Relaxed structures: amorphous Sn64In36 oxide

A learned potential made each cell by melting and quenching, and DFT then relaxed it at 0 K.

A cell of the glass, with its volume free (In12O62Sn22), relaxed in r2SCAN+rVV10:
96
Lattice="10.8744 0 0 0 10.8744 0 0 0 10.8744" pbc="T T T"
In 2.399 6.246 0.068
O 9.841 9.885 0.339
Sn 5.874 0.818 0.477
In 2.585 2.672 0.496
Sn 8.12 8.837 0.645
In 2.59 10.125 0.722
Sn 7.749 3.917 0.803
O 4.385 6.878 0.809
O 1.58 8.222 0.821
O 4.695 2.295 1.093
O 7.429 10.64 1.097
In 10.755 4.238 1.337
O 3.265 4.511 1.253
O 4.532 10.345 1.332
O 1.781 1.02 1.393
O 9.966 1.957 1.595
O 6.012 4.774 1.698
O 1.07 5.924 1.941
O 7.273 7.513 1.871
O 8.928 4.999 2.277
O 9.925 8.049 2.403
O 7.441 2.814 2.52
Sn 5.458 6.649 2.471
O 1.159 3.258 2.586
Sn 0.978 8.018 2.727
Sn 0.451 1.253 2.884
O 2.031 9.742 2.864
In 5.229 2.996 3.009
Sn 2.377 4.865 3.244
Sn 8.643 6.862 3.283
In 4.18 10.187 3.413
O 5.007 8.26 3.634
O 4.141 5.799 3.81
O 5.346 0.935 3.905
O 3.443 3.261 4.046
Sn 8.065 3.979 4.038
O 6.923 5.9 3.984
O 10.529 10.574 4.044
O 1.927 6.985 4.066
O 1.668 1.22 4.557
O 8.117 8.233 4.647
O 6.352 3.272 4.834
O 9.282 5.598 4.838
O 1.316 4.431 4.982
Sn 3.639 7.522 5.022
O 9.405 2.978 5.165
O 3.207 9.506 5.164
O 0.085 8.51 5.534
Sn 1.337 10.262 5.477
Sn 6.354 1.408 5.572
Sn 9.232 9.627 5.583
O 8.067 0.385 5.674
Sn 2.304 2.781 5.729
Sn 10.473 4.492 6.042
In 6.966 6.9 5.981
O 2.616 6.492 6.524
O 5.013 7.33 6.476
O 10.665 0.24 6.749
O 5.271 0.444 6.946
O 5.989 5.015 6.906
O 2.669 1.162 6.981
O 3.648 3.543 7.027
O 0.663 3.029 7.088
O 7.781 8.859 7.088
In 9.146 1.617 7.213
O 7.058 2.308 7.275
Sn 4.138 5.51 7.382
In 0.996 7.555 7.379
O 1.786 9.599 7.374
O 8.084 6.096 7.604
O 0.045 5.574 7.659
O 9.115 3.645 7.896
Sn 4.314 1.808 8.246
Sn 7.111 4.087 8.259
O 10.199 8.582 8.324
In 6.732 10.343 8.288
Sn 1.283 0.505 8.375
Sn 8.477 7.651 8.678
O 8.5 0.373 8.811
Sn 10.851 3.848 8.967
O 5.298 3.33 9.148
O 10.784 1.763 9.293
O 3.768 5.745 9.284
O 1.302 7.124 9.43
O 5.264 0.373 9.515
O 2.759 1.633 9.529
O 7.107 8.71 9.735
O 1.372 10.144 9.935
O 7.05 5.036 10.075
Sn 0.143 8.552 10.21
O 1.297 4.215 10.418
O 9.506 4.029 10.602
O 9.293 7.361 10.565
In 9.226 1.008 10.714
O 7.371 2.166 10.74
In 4.989 4.883 10.706
